Relaxed crystal structures

SrCu(SO3)2 (C2/c), relaxed in r2SCAN:
{"group": "C2/c", "cell": {"a": 5.141, "b": 8.246, "c": 12.852, "beta": 98.16}, "sites": [["Sr", "4e", 0, 0.2968, 0.25], ["Cu", "4a", 0, 0, 0], ["S", "8f", 0.0093, 0.3477, 0.5766], ["O", "8f", 0.0884, 0.1687, 0.6054], ["O", "8f", 0.17, 0.4393, 0.6653], ["O", "8f", 0.2182, 0.1451, 0.0976]]}

SrCu(SO3)2 (P-1), relaxed in r2SCAN:
{"group": "P-1", "cell": {"a": 9.434, "b": 9.603, "c": 7.426, "alpha": 92.72, "beta": 87.16, "gamma": 119.88}, "sites": [["Sr", "2i", 0.2773, 0.6524, 0.0062], ["Sr", "2i", 0.3813, 0.6997, 0.5009], ["Cu", "2i", 0.1525, 0.0433, 0.0054], ["Cu", "2i", 0.0898, 0.155, 0.4881], ["S", "2i", -0.0112, -0.0154, 0.2511], ["S", "2i", 0.3918, 0.3701, 0.2287], ["S", "2i", 0.6108, 0.0239, 0.2327], ["S", "2i", 0.9692, 0.5859, 0.283], ["O", "2i", 0.3488, 0.4981, 0.236], ["O", "2i", 0.4935, 0.8507, 0.2088], ["O", "2i", 0.143, 0.6449, 0.3145], ["O", "2i", 0.5709, 0.439, 0.2288], ["O", "2i", 0.532, 0.122, 0.2105], ["O", "2i", 0.8723, 0.4084, 0.2905], ["O", "2i", 0.326, 0.2678, 0.0652], ["O", "2i", 0.7402, 0.0763, 0.084], ["O", "2i", 0.9552, 0.6335, 0.102], ["O", "2i", 0.3271, 0.2729, 0.3966], ["O", "2i", 0.6792, 0.0543, 0.4124], ["O", "2i", 0.8966, 0.6457, 0.4291]]}

SrCu(SO3)2 (P21/m), relaxed in r2SCAN:
{"group": "P2_1/m", "cell": {"a": 9.78, "b": 7.235, "c": 9.91, "beta": 117.56}, "sites": [["Sr", "4f", 0.6584, 0.0029, 0.305], ["Cu", "2e", 0.122, 0.25, 0.1611], ["Cu", "2e", 0.0039, 0.25, 0.8569], ["S", "2a", 0, 0, 0], ["S", "2e", 0.3798, 0.25, 0.4029], ["S", "2e", 0.0067, 0.25, 0.5989], ["S", "2e", 0.5635, 0.25, 0.9535], ["O", "2e", 0.5171, 0.25, 0.3781], ["O", "2e", 0.8566, 0.25, 0.4617], ["O", "2e", 0.6285, 0.25, 0.1228], ["O", "2e", 0.428, 0.25, 0.5668], ["O", "2e", 0.1328, 0.25, 0.5576], ["O", "2e", 0.3891, 0.25, 0.8808], ["O", "4f", 0.2783, 0.0877, 0.3266], ["O", "4f", 0.0212, 0.0872, 0.6982], ["O", "4f", 0.6085, 0.0803, 0.9039]]}

SrCu(SO3)2 (P-1), relaxed in r2SCAN:
{"group": "P-1", "cell": {"a": 15.67, "b": 5.36, "c": 6.745, "alpha": 88.91, "beta": 84.47, "gamma": 79.83}, "sites": [["Sr", "2i", 0.1034, 0.175, 0.1317], ["Sr", "2i", 0.1733, 0.6348, 0.6188], ["Cu", "2i", 0.4239, 0.3378, 1.0184], ["Cu", "2i", 0.4244, 0.6002, 0.5537], ["S", "2i", 0.4778, 0.5507, 0.237], ["S", "2i", 0.0331, 0.23, 0.6757], ["S", "2i", 0.2343, 0.6258, 0.1388], ["S", "2i", 0.3209, 0.1137, 0.7346], ["O", "2i", 0.9466, 0.2516, 0.6056], ["O", "2i", 0.1028, 0.2157, 0.5112], ["O", "2i", 0.0491, -0.0026, 0.8009], ["O", "2i", 0.0376, 0.4519, 0.8019], ["O", "2i", 0.3182, 0.582, 0.0075], ["O", "2i", 0.1649, 0.6932, 0.0026], ["O", "2i", 0.2235, 0.3963, 0.2533], ["O", "2i", 0.2316, 0.838, 0.2755], ["O", "2i", 0.2317, 0.1818, 0.8279], ["O", "2i", 0.3874, 0.0704, 0.8824], ["O", "2i", 0.3274, 0.8668, 0.6288], ["O", "2i", 0.3395, 0.3158, 0.5933]]}

SrCu(SO3)2 (P-1), relaxed in r2SCAN:
{"group": "P-1", "cell": {"a": 14.617, "b": 5.613, "c": 6.903, "alpha": 89.38, "beta": 92.03, "gamma": 75.21}, "sites": [["Sr", "2i", 0.1116, 0.1334, 0.1727], ["Sr", "2i", 0.177, 0.5883, 0.6874], ["Cu", "2i", 0.458, 0.2635, 0.077], ["Cu", "2i", 0.3884, 0.6606, 0.4977], ["S", "2i", 0.4966, 0.5144, 0.2898], ["S", "2i", 0.0304, 0.2296, 0.6825], ["S", "2i", 0.2524, 0.5596, 0.1829], ["S", "2i", 0.3212, 0.0519, 0.8052], ["O", "2i", 0.9387, 0.2444, 0.5827], ["O", "2i", 0.1069, 0.2103, 0.5446], ["O", "2i", 0.0518, 0.0087, 0.8146], ["O", "2i", 0.0272, 0.4518, 0.8012], ["O", "2i", 0.3327, 0.4895, 0.0508], ["O", "2i", 0.1688, 0.6806, 0.0581], ["O", "2i", 0.2367, 0.3514, 0.2927], ["O", "2i", 0.2688, 0.7489, 0.3245], ["O", "2i", 0.2383, 0.1407, 0.9223], ["O", "2i", 0.4114, -0.0142, 0.9349], ["O", "2i", 0.31, 0.823, 0.709], ["O", "2i", 0.3288, 0.2373, 0.6623]]}

SrCu(SO3)2 (P21), relaxed in r2SCAN:
{"group": "P2_1", "cell": {"a": 28.798, "b": 7, "c": 5.409, "beta": 90.22}, "sites": [["Sr", "2a", 0.2669, 0.164, 0.6617], ["Sr", "2a", 0.3013, 0.661, 0.1873], ["Sr", "2a", 0.1557, 0.8302, 0.2369], ["Sr", "2a", 0.1241, 0.3294, 0.7167], ["Cu", "2a", 0.016, 0.5056, 0.4872], ["Cu", "2a", 0.4324, 0.6512, 0.177], ["Cu", "2a", 0.4312, 1.1102, 1.0277], ["Cu", "2a", 0.5105, 0.4002, 0.4056], ["S", "2a", 0.4667, 0.3773, 0.0768], ["S", "2a", 0.4809, 0.8973, 0.1986], ["S", "2a", 0.2277, 0.6866, 0.7044], ["S", "2a", 0.3321, 0.1826, 0.1792], ["S", "2a", 0.3809, 0.8022, 0.684], ["S", "2a", 0.1953, 0.3199, 0.1911], ["S", "2a", 0.0774, 0.8177, 0.7149], ["S", "2a", 0.0568, 0.1964, 0.1571], ["O", "2a", 0.1819, 0.6011, 0.6571], ["O", "2a", 0.2653, 0.5434, 0.7243], ["O", "2a", 0.238, 0.8184, 0.4943], ["O", "2a", 0.2274, 0.7991, 0.9374], ["O", "2a", 0.3743, 0.058, 0.1926], ["O", "2a", 0.292, 0.0494, 0.1895], ["O", "2a", 0.3315, 0.2939, 0.9487], ["O", "2a", 0.3313, 0.3147, 0.3914], ["O", "2a", 0.3365, 0.9004, 0.6702], ["O", "2a", 0.4213, 0.9418, 0.7006], ["O", "2a", 0.3876, 0.6823, 0.4599], ["O", "2a", 0.3818, 0.6806, 0.9094], ["O", "2a", 0.2398, 0.4159, 0.2365], ["O", "2a", 0.1569, 0.4588, 0.17], ["O", "2a", 0.1867, 0.1872, 0.4025], ["O", "2a", 0.197, 0.2071, 0.9583], ["O", "2a", 0.0325, 0.9192, 0.7338], ["O", "2a", 0.1141, 0.9491, 0.628], ["O", "2a", 0.0901, 0.7264, 0.9475], ["O", "2a", 0.0726, 0.6632, 0.5214], ["O", "2a", 0.1019, 0.1023, 0.1235], ["O", "2a", 0.0201, 0.0588, 0.2256], ["O", "2a", 0.0625, 0.3297, 0.3746], ["O", "2a", 0.0455, 0.303, -0.0657]]}

SrCu(SO3)2 (P21), relaxed in r2SCAN:
{"group": "P2_1", "cell": {"a": 28.533, "b": 5.528, "c": 6.88, "beta": 91.91}, "sites": [["Sr", "2a", 0.1991, 0.2191, 0.6868], ["Sr", "2a", 0.2347, 0.708, 0.1999], ["Sr", "2a", 0.0917, 0.7677, 0.3534], ["Sr", "2a", 0.0532, 0.2655, 0.8475], ["Cu", "2a", 0.3729, 0.564, 0.6061], ["Cu", "2a", 0.3402, 0.9387, 1.0097], ["Cu", "2a", 0.4155, 0.0638, 0.4677], ["Cu", "2a", 0.4513, 0.7732, -0.0015], ["S", "2a", 0.3942, 0.8778, 0.7916], ["S", "2a", 0.3983, 0.8362, 0.2122], ["S", "2a", 0.1619, 0.2455, 0.2035], ["S", "2a", 0.1277, 0.7461, 0.8372], ["S", "2a", 0.271, 0.7338, 0.7064], ["S", "2a", 0.3057, 0.2665, 0.3297], ["S", "2a", 0.4852, 0.4264, 0.6863], ["S", "2a", 0.0179, 0.2479, 0.3201], ["O", "2a", 0.116, 0.2212, 0.1048], ["O", "2a", 0.2001, 0.2675, 0.0652], ["O", "2a", 0.17, 0.0303, 0.331], ["O", "2a", 0.1631, 0.4653, 0.3301], ["O", "2a", 0.1732, 0.7779, 0.9391], ["O", "2a", 0.089, 0.7273, 0.9741], ["O", "2a", 0.1196, 0.9589, 0.7062], ["O", "2a", 0.1273, 0.5231, 0.7155], ["O", "2a", 0.3113, 0.7107, 0.5762], ["O", "2a", 0.23, 0.7977, 0.58], ["O", "2a", 0.2625, 0.515, 0.8187], ["O", "2a", 0.2794, 0.9395, 0.8471], ["O", "2a", 0.2632, 0.2995, 0.44], ["O", "2a", 0.349, 0.2593, 0.4649], ["O", "2a", 0.3015, 0.0256, 0.2308], ["O", "2a", 0.3106, 0.4583, 0.1871], ["O", "2a", 0.436, 0.3926, 0.5993], ["O", "2a", 0.518, 0.4301, 0.5273], ["O", "2a", 0.4896, 0.6555, 0.794], ["O", "2a", 0.4938, 0.2212, 0.8213], ["O", "2a", 0.972, 0.2358, 0.4086], ["O", "2a", 0.0567, 0.2395, 0.4677], ["O", "2a", 0.0217, 0.4729, 0.2026], ["O", "2a", 0.0226, 0.0361, 0.1867]]}

SrCu(SO3)2 (P-1), relaxed in r2SCAN:
{"group": "P-1", "cell": {"a": 9.793, "b": 9.501, "c": 7.801, "alpha": 98.3, "beta": 84.36, "gamma": 121.22}, "sites": [["Sr", "2i", 0.2845, 0.6634, 0.0061], ["Sr", "2i", 0.3567, 0.6191, 0.4912], ["Cu", "2i", 0.1976, 0.0589, 0.0115], ["Cu", "2i", 0.9611, 0.1899, 0.346], ["S", "2i", 0.0305, 0.1425, 0.0893], ["S", "2i", 0.4391, 0.3964, 0.2162], ["S", "2i", 0.6043, 0.0224, 0.2563], ["S", "2i", 0.9914, 0.5785, 0.2916], ["O", "2i", 0.3804, 0.5009, 0.1726], ["O", "2i", 0.4757, 0.8483, 0.2549], ["O", "2i", 0.1492, 0.6011, 0.3163], ["O", "2i", 0.6157, 0.4851, 0.2197], ["O", "2i", 0.5417, 0.1348, 0.2855], ["O", "2i", 0.8657, 0.4, 0.287], ["O", "2i", 0.3945, 0.2516, 0.0806], ["O", "2i", 0.6857, 0.0518, 0.077], ["O", "2i", 0.9963, 0.6346, 0.124], ["O", "2i", 0.3746, 0.3438, 0.3896], ["O", "2i", 0.7218, 0.0604, 0.3862], ["O", "2i", 0.9462, 0.6679, 0.4379]]}

SrCu(SO3)2 (P21/c), relaxed in r2SCAN:
{"group": "P2_1/a", "cell": {"a": 29.914, "b": 6.989, "c": 5.496, "beta": 101.63}, "sites": [["Sr", "4e", 0.0513, 0.1406, 0.2986], ["Sr", "4e", 0.0873, 0.6766, 0.8971], ["Cu", "4e", 0.22, 0.0019, 0.8453], ["Cu", "4e", 0.191, 0.4436, 0.0933], ["S", "4e", 0.2359, 0.3071, -0.1027], ["S", "4e", 0.0152, 0.6729, 0.2776], ["S", "4e", 0.1218, 0.1524, 0.8616], ["S", "4e", 0.1572, 0.7563, 0.4632], ["O", "4e", 0.9699, 0.5863, 0.2407], ["O", "4e", 0.0515, 0.5285, 0.2883], ["O", "4e", 0.0179, 0.8062, 0.0665], ["O", "4e", 0.023, 0.7935, 0.5073], ["O", "4e", 0.158, 0.0052, 0.9283], ["O", "4e", 0.0784, 0.0577, 0.8837], ["O", "4e", 0.1197, 0.2321, 0.6154], ["O", "4e", 0.1303, 0.3123, 0.0498], ["O", "4e", 0.1152, 0.8676, 0.3818], ["O", "4e", 0.1988, 0.8781, 0.5232], ["O", "4e", 0.1618, 0.6393, 0.2406], ["O", "4e", 0.1538, 0.6334, 0.6746]]}

SrCu(SO3)2 (P-1), relaxed in r2SCAN:
{"group": "P-1", "cell": {"a": 28.432, "b": 5.526, "c": 6.9, "alpha": 88.29, "beta": 90.9, "gamma": 85.31}, "sites": [["Sr", "2i", 0.2007, 0.1269, 0.6744], ["Sr", "2i", 0.2354, 0.6142, 0.1862], ["Sr", "2i", 0.0914, 0.7462, 0.3443], ["Sr", "2i", 0.0542, 0.2612, 0.8405], ["Cu", "2i", 0.3748, 0.4021, 0.6005], ["Cu", "2i", 0.3417, 0.7952, -0.0123], ["Cu", "2i", 0.4141, 0.898, 0.4356], ["Cu", "2i", 0.4576, 0.7214, -0.0461], ["S", "2i", 0.3949, 0.7225, 0.7623], ["S", "2i", 0.4032, 0.6818, 0.1742], ["S", "2i", 0.1616, 0.178, 0.1934], ["S", "2i", 0.1295, 0.699, 0.8269], ["S", "2i", 0.2727, 0.6089, 0.6906], ["S", "2i", 0.3077, 0.1453, 0.3058], ["S", "2i", 0.4842, 0.177, 0.7075], ["S", "2i", 0.0163, 0.2481, 0.3179], ["O", "2i", 0.1151, 0.1558, 0.1034], ["O", "2i", 0.1989, 0.1954, 0.0491], ["O", "2i", 0.1725, 0.9595, 0.3237], ["O", "2i", 0.161, 0.3977, 0.3144], ["O", "2i", 0.1757, 0.7215, 0.9208], ["O", "2i", 0.0917, 0.6849, 0.9697], ["O", "2i", 0.1192, 0.9171, 0.6953], ["O", "2i", 0.1304, 0.4777, 0.7085], ["O", "2i", 0.3142, 0.578, 0.562], ["O", "2i", 0.2322, 0.6951, 0.5634], ["O", "2i", 0.2642, 0.3867, 0.7989], ["O", "2i", 0.2798, 0.8044, 0.8338], ["O", "2i", 0.2649, 0.1961, 0.4184], ["O", "2i", 0.351, 0.1148, 0.4395], ["O", "2i", 0.3029, 0.9099, 0.2086], ["O", "2i", 0.313, 0.341, 0.164], ["O", "2i", 0.4361, 0.1987, 0.6096], ["O", "2i", 0.5189, 0.2366, 0.5616], ["O", "2i", 0.4844, 0.3492, 0.8686], ["O", "2i", 0.4958, -0.0699, 0.7881], ["O", "2i", 0.97, 0.3091, 0.4033], ["O", "2i", 0.054, 0.201, 0.467], ["O", "2i", 0.0268, 0.458, 0.1887], ["O", "2i", 0.0156, 0.0279, 0.1987]]}

SrCu(SO3)2 (P-1), relaxed in r2SCAN:
{"group": "P-1", "cell": {"a": 5.604, "b": 6.953, "c": 13.997, "alpha": 97.83, "beta": 91.89, "gamma": 91.58}, "sites": [["Sr", "2i", 0.2213, 0.217, 0.1853], ["Sr", "2i", 0.2785, 0.3028, 0.8898], ["Cu", "2i", 0.0074, 0.7683, 0.4335], ["Cu", "2i", 0.4297, 0.9472, 0.606], ["S", "2i", 0.2135, 0.6032, 0.6739], ["S", "2i", 0.2305, 0.0297, 0.485], ["S", "2i", 0.2439, 0.8105, 0.9674], ["S", "2i", 0.2673, 0.7463, 0.2562], ["O", "2i", 0.018, 0.6932, 0.9698], ["O", "2i", 0.02, 0.7351, 0.6596], ["O", "2i", 0.0554, 0.857, 0.2373], ["O", "2i", 0.186, 0.5244, 0.7651], ["O", "2i", 0.2208, 0.4442, 0.5905], ["O", "2i", 0.2148, 0.9293, 0.888], ["O", "2i", 0.2452, 0.6594, 0.3476], ["O", "2i", 0.296, 0.9314, 0.0605], ["O", "2i", 0.3076, 0.5889, 0.1774], ["O", "2i", 0.4452, 0.6758, 0.9486], ["O", "2i", 0.4483, 0.7133, 0.6766], ["O", "2i", 0.5174, 0.1181, 0.735]]}

Sr2Zn2(SO4)3S (P-1), no spin, relaxed in r2SCAN:
{"group": "P-1", "cell": {"a": 5.895, "b": 6.983, "c": 13.905, "alpha": 94.2, "beta": 90.85, "gamma": 90.58}, "sites": [["Sr", "2i", 0.2504, 0.19, 0.1728], ["Sr", "2i", 0.3128, 0.3, 0.8782], ["Zn", "2i", 0.098, 0.7808, 0.4797], ["Zn", "2i", 0.4831, 0.99, 0.6176], ["S", "2i", 0.2248, 0.6421, 0.6729], ["S", "2i", 0.2579, 0.099, 0.5026], ["S", "2i", 0.2346, 0.8053, 0.9675], ["S", "2i", 0.2209, 0.7248, 0.2588], ["O", "2i", 0.0088, 0.7125, 0.9766], ["O", "2i", 0.0223, 0.7503, 0.7007], ["O", "2i", 0.0232, 0.8313, 0.2292], ["O", "2i", 0.2544, 0.4711, 0.7248], ["O", "2i", 0.2158, 0.5938, 0.5664], ["O", "2i", 0.218, 0.9424, 0.8923], ["O", "2i", 0.2019, 0.6571, 0.3567], ["O", "2i", 0.314, 0.9018, 0.0602], ["O", "2i", 0.2758, 0.564, 0.1893], ["O", "2i", 0.409, 0.6572, 0.9398], ["O", "2i", 0.4321, 0.7697, 0.6945], ["O", "2i", 0.5781, 0.1345, 0.7397]]}

Sr2Zn2(SO4)3S (P-1), no spin, relaxed in r2SCAN:
{"group": "P-1", "cell": {"a": 15.305, "b": 5.361, "c": 6.857, "alpha": 85.71, "beta": 87.65, "gamma": 80.52}, "sites": [["Sr", "2i", 0.1056, 0.1607, 0.1438], ["Sr", "2i", 0.1707, 0.6728, 0.669], ["Zn", "2i", 0.4291, 0.3686, -0.0239], ["Zn", "2i", 0.3883, 0.6329, 0.4781], ["S", "2i", 0.4892, 0.4332, 0.2674], ["S", "2i", 0.0311, 0.2348, 0.6743], ["S", "2i", 0.2443, 0.5706, 0.1502], ["S", "2i", 0.3121, 0.1281, 0.739], ["O", "2i", 0.944, 0.2389, 0.5921], ["O", "2i", 0.1024, 0.2234, 0.5224], ["O", "2i", 0.0486, 0.0041, 0.813], ["O", "2i", 0.0325, 0.458, 0.7905], ["O", "2i", 0.3125, 0.5923, -0.0095], ["O", "2i", 0.1577, 0.6703, 0.0585], ["O", "2i", 0.2468, 0.309, 0.2277], ["O", "2i", 0.2581, 0.7335, 0.3093], ["O", "2i", 0.2252, 0.1651, 0.8408], ["O", "2i", 0.3869, 0.0767, 0.8744], ["O", "2i", 0.3151, 0.9097, 0.6165], ["O", "2i", 0.3184, 0.3623, 0.6122]]}

SrCu(SO3)2 (P-1), relaxed in HSE06:
{"group": "P-1", "cell": {"a": 5.672, "b": 7.041, "c": 14.41, "alpha": 97.54, "beta": 94.46, "gamma": 91.82}, "sites": [["Sr", "2i", 0.2488, 0.2136, 0.1789], ["Sr", "2i", 0.2828, 0.2927, 0.8897], ["Cu", "2i", 0.0322, 0.7609, 0.4268], ["Cu", "2i", 0.351, 0.9573, 0.6246], ["S", "2i", 0.1821, 0.6029, 0.6841], ["S", "2i", 0.1936, 0.0362, 0.4971], ["S", "2i", 0.232, 0.8077, 0.97], ["S", "2i", 0.287, 0.7516, 0.2541], ["O", "2i", 0.0032, 0.704, 0.9754], ["O", "2i", -0.0173, 0.7281, 0.6767], ["O", "2i", 0.0757, 0.8559, 0.2318], ["O", "2i", 0.1775, 0.5096, 0.7683], ["O", "2i", 0.1794, 0.4587, 0.5984], ["O", "2i", 0.2005, 0.9227, 0.8919], ["O", "2i", 0.2817, 0.6864, 0.3478], ["O", "2i", 0.306, 0.928, 0.059], ["O", "2i", 0.318, 0.5876, 0.183], ["O", "2i", 0.4197, 0.6679, 0.952], ["O", "2i", 0.4072, 0.7204, 0.6875], ["O", "2i", 0.5011, 0.1147, 0.7437]]}

SrCu(SO3)2 (P21), relaxed in HSE06:
{"group": "P2_1", "cell": {"a": 28.634, "b": 5.613, "c": 6.941, "beta": 92.43}, "sites": [["Sr", "2a", 0.1996, 0.2063, 0.703], ["Sr", "2a", 0.2329, 0.7191, 0.2132], ["Sr", "2a", 0.0907, 0.7877, 0.3536], ["Sr", "2a", 0.0537, 0.272, 0.8496], ["Cu", "2a", 0.3725, 0.568, 0.6074], ["Cu", "2a", 0.3401, 0.9327, 0.0218], ["Cu", "2a", 0.4175, 0.087, 0.4598], ["Cu", "2a", 0.449, 0.7711, 1.0083], ["S", "2a", 0.3926, 0.8823, 0.7938], ["S", "2a", 0.3971, 0.8222, 0.2353], ["S", "2a", 0.1605, 0.2549, 0.2122], ["S", "2a", 0.1283, 0.7448, 0.8454], ["S", "2a", 0.27, 0.7249, 0.7161], ["S", "2a", 0.3049, 0.2679, 0.3373], ["S", "2a", 0.4844, 0.4392, 0.6886], ["S", "2a", 0.0166, 0.2491, 0.3223], ["O", "2a", 0.1151, 0.2175, 0.1128], ["O", "2a", 0.1984, 0.2742, 0.0772], ["O", "2a", 0.1693, 0.0499, 0.3447], ["O", "2a", 0.1603, 0.4767, 0.3289], ["O", "2a", 0.1733, 0.7884, 0.9472], ["O", "2a", 0.0902, 0.7244, 0.9803], ["O", "2a", 0.1193, 0.9493, 0.7125], ["O", "2a", 0.1294, 0.5221, 0.7314], ["O", "2a", 0.3101, 0.698, 0.5908], ["O", "2a", 0.2301, 0.7969, 0.5886], ["O", "2a", 0.26, 0.5095, 0.8224], ["O", "2a", 0.2791, 0.9217, 0.8587], ["O", "2a", 0.2649, 0.2852, 0.4584], ["O", "2a", 0.3504, 0.2708, 0.4583], ["O", "2a", 0.3015, 0.0342, 0.236], ["O", "2a", 0.3056, 0.4619, 0.1994], ["O", "2a", 0.4355, 0.3973, 0.5997], ["O", "2a", 0.5165, 0.4571, 0.5315], ["O", "2a", 0.4861, 0.661, 0.798], ["O", "2a", 0.4945, 0.2361, 0.8164], ["O", "2a", 0.9708, 0.2329, 0.4059], ["O", "2a", 0.0546, 0.2336, 0.4712], ["O", "2a", 0.0206, 0.473, 0.2114], ["O", "2a", 0.0214, 0.0446, 0.1869]]}
